Relaxed structures: amorphous Sb22Ge13Se65

A learned potential made each cell by melting and quenching, and DFT then relaxed it at 0 K.

A cell of the glass, with its volume free (13 Ge, 22 Sb and 65 Se atoms), relaxed in r2SCAN+rVV10:
100
Lattice="14.5764 0 0 0 14.5764 0 0 0 14.5764" pbc="T T T"
Se 11.732 10.934 0.179
Se 10.031 2.454 0.355
Se 3.045 10.425 0.405
Ge 12.079 3.651 0.486
Se 8.527 5.751 0.585
Ge 2.658 6.616 0.721
Sb 10.574 7.384 0.714
Sb 14.095 11.827 0.726
Se 2.846 4.238 0.818
Sb 11.475 0.396 1.174
Ge 4.573 11.977 1.512
Sb 6.938 7.546 1.662
Se 4.157 1.085 1.833
Se 12.098 5.571 1.842
Se 13.285 2.168 1.908
Sb 8.258 10.764 2.048
Se 14.32 9.401 2.284
Ge 2.171 9.582 2.433
Se 3.199 13.618 2.647
Se 2.997 7.407 2.917
Se 12.92 12.799 3.026
Se 6.944 3.251 3.053
Se 5.856 10.798 3.133
Se 8.735 8.522 3.342
Se 8.891 14.456 3.35
Ge 4.926 2.205 3.808
Se 1.012 1.189 3.925
Se 2.461 11.073 4.159
Se 3.142 3.652 4.416
Ge 7.809 1.667 4.609
Se 11.46 10.027 4.627
Ge 13.873 14.327 4.624
Sb 14.26 10.445 4.74
Se 8.659 12.659 4.845
Se 11.687 6.05 5.333
Se 11.922 0.857 5.355
Sb 9.244 5.084 5.416
Se 5.78 0.787 5.52
Se 0.198 7.96 5.504
Se 5.971 5.806 6.002
Se 9.288 2.566 6.221
Sb 10.846 12.073 6.241
Se 6.057 9.295 6.34
Sb 1.895 0.85 6.359
Sb 3.455 5.425 6.366
Sb 10.506 8.117 6.448
Se 0.308 13.289 6.526
Se 3.456 12.034 7.31
Sb 6.814 11.536 7.371
Se 0.316 2.504 7.573
Se 3.056 9.755 7.687
Se 9.089 6.016 7.819
Ge 14.288 8.229 7.777
Sb 12.783 1.027 7.884
Se 9.291 10.761 7.945
Se 3.66 3.501 8.082
Sb 6.498 7.333 8.085
Se 12.113 8.977 8.394
Se 11.577 3.256 8.499
Se 9.534 14.242 8.573
Se 0.264 6.104 8.707
Se 0.99 9.911 8.909
Se 3.86 7.257 9.173
Se 3.991 0.32 9.358
Ge 4.209 12.49 9.527
Sb 9.529 2.132 9.698
Ge 4.199 5.045 9.785
Se 6.547 4.65 9.889
Se 6.21 11.327 9.923
Se 12.547 12.292 10.471
Ge 10.561 13.536 10.611
Sb 10.813 6.43 10.766
Se 14.192 6.614 10.893
Se 8.758 7.994 10.893
Se 0.419 0.975 11.058
Se 2.628 12.155 11.236
Ge 2.52 14.552 11.262
Se 10.985 1.06 11.576
Sb 5.299 2.045 11.557
Se 2.821 4.356 11.613
Se 7.174 0.285 11.763
Se 9.532 4.44 11.946
Sb 1.379 8.223 12.005
Se 9.135 12.113 12.035
Sb 7.435 5.973 12.06
Sb 11.906 10.299 12.149
Se 14.544 10.401 12.398
Se 13.265 3.618 12.988
Se 11.94 7.163 13.027
Se 3.561 0.891 13.174
Ge 4.184 4.731 13.526
Se 6.199 3.507 13.614
Sb 0.174 1.576 13.656
Se 13.015 14.14 13.735
Se 4.512 7.082 13.806
Se 5.662 12.51 14.063
Se 9.351 13.146 14.136
Sb 7.153 0.038 14.334
Se 0.614 7.269 14.341
Se 7.69 9.326 14.505

A cell of the glass, with its volume free (13 Ge, 22 Sb and 65 Se atoms), relaxed in r2SCAN+rVV10:
100
Lattice="14.5213 0 0 0 14.5213 0 0 0 14.5213" pbc="T T T"
Se 13.011 5.161 0.107
Se 5.821 10.233 0.077
Sb 13.543 0.033 0.382
Sb 10.495 4.665 0.487
Sb 10.381 11.837 0.487
Sb 7.826 8.615 0.625
Ge 6.397 3.591 0.872
Se 1.819 5.423 1.112
Se 11.935 9.853 1.352
Se 0.878 11.424 1.421
Sb 10.167 1.289 1.698
Se 0.657 1.856 1.807
Se 4.511 2.499 1.849
Se 3.491 8.425 1.86
Se 10.192 6.746 2.073
Se 6.495 13.97 2.086
Sb 4.405 5.947 2.152
Sb 13.887 4.117 2.334
Se 8.808 10.412 2.406
Se 11.182 13.463 2.449
Se 13.895 8.069 2.542
Ge 1.58 7.238 2.605
Se 7.576 3.762 2.983
Se 6.642 7.606 3.031
Se 11.572 2.942 3.138
Ge 8.342 5.979 3.352
Ge 7.363 12.137 3.379
Se 2.569 14.175 3.598
Sb 14.178 10.424 3.693
Ge 4.879 13.817 3.857
Se 5.274 11.488 4.292
Se 2.233 3.42 4.737
Se 2.123 10.552 4.701
Se 1.772 6.612 4.864
Se 8.933 12.803 5.083
Sb 4.146 7.746 5.233
Ge 2.968 1.292 5.33
Se 5.345 0.985 5.474
Se 9.247 6.021 5.554
Se 13.27 1.384 5.765
Se 12.94 5.036 5.769
Se 6.837 9.132 6.032
Se 5.393 5.579 6.109
Se 13.479 9.027 6.392
Ge 7.327 6.875 6.647
Sb 0.253 3.314 6.671
Se 11.682 12.636 6.717
Sb 14.466 13.84 6.79
Se 7.617 12.913 7.03
Ge 2.456 10.293 7.055
Ge 13.093 6.824 7.332
Se 2.141 0.756 7.484
Sb 11.138 9.714 7.474
Se 8.875 1.734 7.582
Se 4.249 11.856 7.569
Se 3.302 8.164 7.668
Se 7.321 3.333 8.348
Se 2.88 4.324 8.401
Se 11.043 7.129 8.413
Sb 6.295 9.499 8.567
Se 8.266 11.329 8.638
Se 0.951 10.946 8.763
Se 0.322 6.655 8.911
Se 7.697 7.23 8.953
Ge 11.982 12.785 9.017
Sb 5.423 1.657 9.247
Se 13.903 14.114 9.332
Ge 2.999 11.892 9.614
Se 13.589 3.076 9.674
Sb 4.951 5.135 9.701
Ge 9.177 1.002 9.83
Se 12.006 10.517 9.786
Sb 1.671 2.884 10.303
Se 10.332 13.579 10.527
Se 3.024 14.05 10.548
Se 7.065 0.187 10.59
Sb 13.575 5.403 10.82
Sb 2.53 8.359 10.925
Se 10.09 2.831 11.066
Se 4.737 3.093 11.368
Se 3.818 10.611 11.447
Se 4.667 7.057 11.477
Se 8.327 10.255 11.602
Sb 8.101 4.24 11.879
Se 1.341 4.846 11.972
Se 14.105 9.467 12.533
Se 0.266 0.826 12.701
Sb 1.839 13.271 12.738
Sb 6.711 11.882 12.844
Se 9.766 5.987 12.859
Se 1.266 7.962 13.19
Se 9.803 9.699 13.327
Se 12.446 12.415 13.283
Se 7.72 2.455 13.814
Se 11.55 1.428 14.026
Se 8.551 13.352 13.968
Se 5.643 5.605 14.406
Se 3.523 14.346 14.391
Sb 2.586 2.235 14.49
Ge 13.677 10.734 14.483

A cell of the glass, with its volume free (13 Ge, 22 Sb and 65 Se atoms), relaxed in r2SCAN+rVV10:
100
Lattice="14.4663 0 0 0 14.4663 0 0 0 14.4663" pbc="T T T"
Se 8.948 7.999 0.325
Se 7.466 11.627 0.272
Se 5.419 8.472 0.544
Sb 0.754 12.412 0.461
Se 4.819 0.013 0.581
Se 1.361 3.469 0.634
Sb 14.412 8.191 0.604
Se 9.466 0.47 0.775
Se 9.291 4.238 0.78
Se 11.442 9.944 1.002
Se 2.252 7.277 1.394
Ge 7.419 9.484 1.392
Se 12.71 6.465 1.545
Se 5.533 3.378 1.646
Se 13.103 13.441 1.645
Ge 6.01 12.77 1.766
Sb 10.508 2.453 2.215
Se 1.384 0.854 2.514
Ge 7.605 4.125 2.469
Se 0.405 9.838 2.636
Sb 9.517 12.997 2.579
Se 4.261 11.432 2.697
Sb 12.519 10.818 3.235
Se 7.8 6.303 3.406
Se 8.187 9.715 3.612
Se 7.218 13.687 3.558
Se 2.782 4.092 3.66
Se 8.616 2.564 3.941
Ge 12.845 6.83 3.866
Se 1.116 13.439 3.933
Se 13.445 3.447 3.973
Ge 2.593 1.833 4.302
Se 4.543 8.084 4.379
Ge 3.416 12.977 4.394
Se 4.614 0.565 4.496
Se 10.876 14.295 4.467
Se 0.638 6.933 4.663
Se 11.601 8.663 4.659
Ge 0.823 4.608 4.945
Se 11.826 4.915 4.851
Ge 6.227 6.561 5.162
Sb 6.154 9.883 5.315
Se 5.164 4.555 5.881
Se 13.955 11.817 6.007
Se 1.228 1.53 6.27
Sb 1.514 10.19 6.456
Se 3.445 12 6.542
Ge 9.865 13.486 6.457
Se 10.014 11.144 6.725
Se 7.202 7.944 6.842
Se 7.549 13.67 6.891
Se 1.291 3.73 7.128
Se 8.494 2.877 7.239
Sb 12.368 10.185 7.388
Ge 6.366 3.706 7.727
Se 13.782 6.971 7.865
Se 10.838 0.423 8.127
Se 2.887 7.051 8.078
Se 5.257 1.621 8.171
Se 10.363 4.903 8.403
Sb 8.177 0.875 8.836
Ge 11.758 6.616 9.016
Se 1.196 10.428 9.005
Se 10.361 8.548 9.238
Se 5.189 10.525 9.325
Sb 5.032 7.884 9.557
Se 12.657 11.703 9.631
Sb 1.098 7.902 9.689
Se 6.031 4.853 9.774
Se 2.75 14.417 9.827
Sb 3.523 2.435 9.964
Sb 10.44 12.87 10.271
Sb 11.591 3.221 10.928
Sb 8.399 5.504 10.905
Se 0.417 2.462 11.045
Se 5.919 13.349 11.074
Se 12.436 5.959 11.277
Sb 11.709 9.281 11.348
Sb 14.27 14.271 11.346
Se 7.37 8.477 11.366
Se 9.075 2.982 11.494
Se 3.598 8.169 11.742
Se 11.631 0.224 11.866
Sb 5.129 10.428 11.929
Se 9.917 10.905 12.194
Sb 3.593 14.027 12.315
Se 2.723 11.562 12.399
Se 7.664 14.096 12.413
Se 4.437 2.363 12.464
Se 0.944 5.804 12.475
Se 10.813 7.026 12.683
Se 13.765 11.569 12.922
Ge 0.098 3.647 13.122
Se 6.757 5.228 13.051
Se 12.273 3.314 13.545
Ge 7.019 7.498 13.486
Se 1.03 0.272 13.618
Sb 6.644 1.726 14.14
Sb 2.895 5.421 14.182
Sb 11.538 12.251 14.219

A cell of the glass, with its volume free (13 Ge, 22 Sb and 65 Se atoms), relaxed in r2SCAN+rVV10:
100
Lattice="14.5931 0 0 0 14.5931 0 0 0 14.5931" pbc="T T T"
Se 7.125 3.3 0.001
Se 0.031 8.248 0.045
Se 6.716 9.637 0.014
Se 5.763 14.076 0.213
Se 10.803 8.025 0.322
Se 3.51 8.401 0.345
Se 4.577 10.535 0.295
Sb 10.246 4.641 0.546
Se 4.384 5.294 0.768
Se 13.175 0.432 0.889
Se 12.859 4.872 1.245
Ge 12.855 7.259 1.248
Se 9.978 2.192 1.499
Sb 4.238 2.832 1.626
Se 1.677 2.432 1.795
Ge 1.646 8.542 1.802
Se 10.39 11.28 1.935
Se 9.216 5.695 2.666
Sb 13.51 13.122 2.703
Sb 10.255 8.775 2.792
Se 1.721 10.682 2.759
Sb 12.163 1.844 2.912
Ge 3.828 5.995 2.947
Se 1.532 6.67 3.261
Se 12.749 8.184 3.411
Se 6.77 10.766 3.487
Se 5.324 7.686 3.619
Ge 8.866 11.948 3.592
Se 8.249 14.221 3.579
Sb 8.134 3.563 3.665
Se 0.861 14.435 3.896
Se 4.197 4.051 4.228
Se 11.653 14.217 4.179
Sb 5.846 13.908 4.624
Se 10.122 2.805 5.19
Sb 1.038 10 5.198
Se 13.237 4.994 5.264
Sb 1.322 3.107 5.385
Se 13.455 11.4 5.371
Se 9.596 11.116 5.717
Se 6.339 1.567 5.849
Se 7.788 5.143 5.766
Ge 7.239 10.644 5.825
Sb 5.592 6.48 5.92
Se 2.493 11.921 6.171
Sb 0.365 13.454 6.245
Se 13.411 2.966 6.383
Se 11.447 8.204 6.488
Sb 8.79 1.019 6.617
Se 2.628 1.111 6.557
Se 13.442 7.049 6.78
Se 6.284 12.575 6.838
Se 6.814 8.692 7.052
Se 2.006 4.672 7.372
Sb 9.445 6.86 7.858
Sb 3.081 2.674 8.634
Se 8.35 2.692 8.554
Se 11.08 4.909 8.562
Se 3.433 7.727 8.591
Se 0.473 9.452 8.663
Se 12.104 11.568 8.701
Se 11.95 0.992 9.033
Se 6.683 5.731 9.148
Sb 2.929 10.235 9.118
Ge 12.772 6.405 9.162
Se 8.915 13.266 9.618
Sb 13.52 2.942 9.661
Ge 5.357 7.48 9.931
Se 9.689 8.425 9.937
Se 0.917 13.034 9.909
Ge 14.064 11.156 9.97
Se 1.27 1.863 10.278
Se 0.169 5.893 10.318
Se 11.996 8.228 10.405
Sb 9.647 1.613 10.531
Se 6.583 9.463 10.53
Ge 10.931 12.461 10.515
Se 4.283 13.681 11.105
Se 6.802 1.016 11.481
Se 9.653 4.012 11.698
Se 2.778 10.058 11.734
Ge 2.37 12.373 11.689
Se 12.289 13.898 11.824
Sb 7.174 4.625 11.886
Sb 7.804 13.077 12.044
Se 4.548 6.996 12.139
Se 12.834 2.955 12.216
Se 13.945 10.424 12.247
Se 10.128 10.981 12.253
Ge 6.482 8.299 12.631
Sb 13.594 5.422 12.656
Se 8.221 6.74 12.988
Se 3.782 2.324 13.288
Ge 3.981 14.534 13.307
Se 1.386 4.958 13.533
Sb 12.253 11.929 13.529
Se 9.306 14.447 13.717
Ge 7.293 1.125 13.813
Sb 1.154 2.389 13.831
Se 1.997 13.319 13.871

A cell of the glass, with its volume free (13 Ge, 22 Sb and 65 Se atoms), relaxed in r2SCAN+rVV10:
100
Lattice="14.5856 0 0 0 14.5856 0 0 0 14.5856" pbc="T T T"
Se 10.281 0.783 0.035
Ge 0.879 2.93 0.058
Se 7.094 3.123 0.162
Se 0.523 5.219 0.321
Se 5.724 14.407 0.392
Se 4.323 5.372 0.453
Se 14.249 13.049 0.813
Se 2.867 1.882 0.863
Se 10.729 4.294 0.895
Sb 1.29 11.04 1.132
Se 13.664 1.859 1.164
Ge 9.129 2.545 1.205
Ge 8.315 11.39 2.343
Se 8.852 9.11 2.436
Se 14.318 9.551 2.589
Se 3.723 8.974 2.658
Sb 2.693 6.52 2.812
Se 6.035 11.852 2.877
Sb 0.774 14.227 2.915
Se 5.332 2.689 3.044
Sb 12.539 11.418 2.971
Se 2.521 12.316 3.008
Se 8.056 5.368 3.08
Se 8.962 1.75 3.417
Se 9.625 12.963 3.583
Se 1.762 3.746 3.803
Se 11.755 6.9 3.865
Ge 7.328 3.352 4.123
Se 13.136 5.028 4.084
Se 13.505 13.298 4.516
Se 4.511 6.046 4.616
Ge 9.754 5.863 4.71
Se 3.312 0.196 4.845
Se 1.056 7.431 5.017
Sb 4.722 8.615 4.973
Sb 3.786 2.755 5.118
Se 11.7 10.093 5.143
Ge 6.407 12.084 5.204
Ge 9.988 11.631 5.548
Se 7.959 10.438 5.938
Se 10.581 4.031 5.971
Se 6.863 14.285 5.968
Se 2.386 8.945 6.199
Sb 1.722 5.143 6.259
Se 6.894 3.289 6.441
Se 13.693 4.783 6.445
Se 8.526 7.02 6.395
Se 4.455 11.701 6.472
Ge 2.429 14.541 7.04
Sb 9.54 0.748 7.107
Se 1.401 12.443 7.325
Se 0.666 1.49 7.35
Se 10.487 12.914 7.478
Sb 8.763 4.779 7.663
Sb 13.858 13.921 7.931
Sb 5.817 13.293 8.212
Se 10.05 9.257 8.543
Se 11.52 1.814 8.642
Se 2.356 6.714 8.6
Se 4.038 0.5 8.702
Se 6.087 9.308 8.844
Se 13.365 10.647 8.829
Sb 13.998 6.785 9.071
Se 7.981 0.888 9.197
Se 14.502 4.272 9.427
Se 11.441 5.841 9.51
Se 2.286 4.582 9.649
Sb 8.176 10.701 9.582
Se 2.205 10.325 10.52
Ge 0.151 11.616 10.514
Se 14.472 13.929 10.527
Sb 11.639 9.695 10.559
Sb 10.104 1.412 10.767
Se 8.886 3.694 11.215
Sb 5.418 9.378 11.419
Se 10.581 11.967 11.43
Se 5.124 6.509 11.604
Se 8.024 8.911 11.583
Se 6.088 12.211 11.626
Se 14.373 7.083 11.69
Se 4.874 2.183 11.938
Sb 10.898 5.164 11.947
Se 12.522 3.057 12.143
Ge 1.005 9.048 12.147
Se 1.175 2.36 12.335
Se 14.058 10.818 12.696
Se 2.634 13.542 12.711
Sb 6.93 1.102 13.088
Sb 2.455 5.805 13.103
Ge 3.089 1.213 13.164
Ge 5.812 6.761 13.824
Sb 4.677 12.357 13.775
Se 2.352 8.33 13.947
Se 11.047 8.933 13.939
Sb 11.114 11.5 13.966
Se 8.126 6.316 14.198
Ge 11.883 2.544 14.375
Sb 8.411 8.92 14.371
Se 5.744 9.068 14.518
Se 8.472 11.884 14.565

A cell of the glass, with its volume free (13 Ge, 22 Sb and 65 Se atoms), relaxed in r2SCAN+rVV10:
100
Lattice="14.6149 0 0 0 14.6149 0 0 0 14.6149" pbc="T T T"
Se 11.614 10.053 0.013
Se 0.167 3.673 0.141
Se 3.829 5.714 0.161
Sb 4.235 13.378 0.245
Se 9.307 2.556 0.357
Sb 0.831 1.308 0.94
Ge 7.425 12.546 0.976
Se 3.486 1.831 1.064
Se 1.793 8.987 1.142
Se 12.424 -0.001 1.303
Sb 10.819 5.322 1.497
Se 6.185 14.454 1.593
Se 12.596 7.231 1.902
Se 8.781 8.111 1.888
Ge 10.922 1.722 1.95
Ge 10.974 8.962 2.045
Se 6.544 5.45 2.306
Se 12.243 3.532 2.746
Sb 7.076 2.997 3.038
Se 14.495 11.964 2.982
Se 5.38 8.954 3.142
Se 8.332 11.814 3.062
Se 2.692 6.191 3.356
Ge 7.656 9.568 3.391
Se 9.632 0.547 3.541
Sb 11.701 13.483 3.616
Ge 4.735 5.281 3.836
Se 3.408 12.058 3.848
Se 2.493 0.588 4.018
Se 11.32 10.103 4.074
Sb 13.884 9.698 4.267
Se 4.822 2.982 4.355
Se 1.335 2.58 4.656
Se 8.74 3.476 4.953
Sb 1.246 13.116 4.982
Se 13.186 0.505 5.113
Sb 8.426 6.04 5.179
Se 14.342 6.081 5.29
Se 11.107 6.468 5.311
Sb 5.474 8.671 5.747
Se 8.133 9.246 5.665
Sb 5.273 12.207 5.685
Se 5.925 0.112 6.024
Se 5.526 6.079 6.028
Se 2.479 8.441 6.045
Sb 2.085 5.798 6.244
Se 13.743 11.009 6.545
Sb 12.894 4.337 6.594
Se 10.416 12.817 6.59
Ge 11.855 14.591 7.007
Sb 1.429 1.605 7.088
Se 3.219 12.331 7.263
Se 10.538 1.925 7.497
Ge 10.69 6.863 7.596
Se 8.469 6.109 7.839
Se 3.635 2.633 7.941
Sb 8.372 14.425 8.03
Ge 4.968 0.711 8.175
Se 10.772 9.168 8.209
Se 0.197 3.479 8.326
Se 13.108 9.498 8.258
Ge 2.757 8.501 8.433
Se 7.583 11.849 8.519
Se 5.14 9.291 8.645
Se 12.304 5.63 8.792
Se 13.228 14.011 8.907
Se 1.955 6.403 8.969
Se 3.899 13.429 9.21
Se 1.533 10.32 9.371
Se 6.69 1.293 9.617
Sb 11.355 12.333 9.776
Sb 11.366 1.845 10.089
Se 9.702 14.324 10.44
Se 5.368 5.779 10.707
Sb 7.172 7.585 10.96
Se 5.42 9.771 11.01
Sb 7.105 11.972 11.01
Se 9.48 3.39 11.087
Se 2.812 3.402 11.584
Ge 1.63 9.666 11.624
Se 9.129 10.406 11.692
Se 3.077 7.892 12.115
Se 12.308 12.493 12.24
Sb 0.109 2.764 12.334
Se 14.159 9.042 12.547
Se 4.97 14.475 12.56
Se 2.148 11.67 12.775
Se 12.211 1.476 12.899
Se 0.934 0.407 13.103
Ge 10.696 3.251 13.117
Ge 5.501 5.564 13.096
Sb 4.152 2.172 13.246
Ge 10.371 11.635 13.33
Se 6.384 3.363 13.489
Se 7.305 7.08 13.478
Se 11.632 5.348 13.639
Sb 1.615 6.999 14.045
Se 9.154 13.455 14.22
Sb 0.322 10.696 14.455
Se 5.812 11.228 14.484
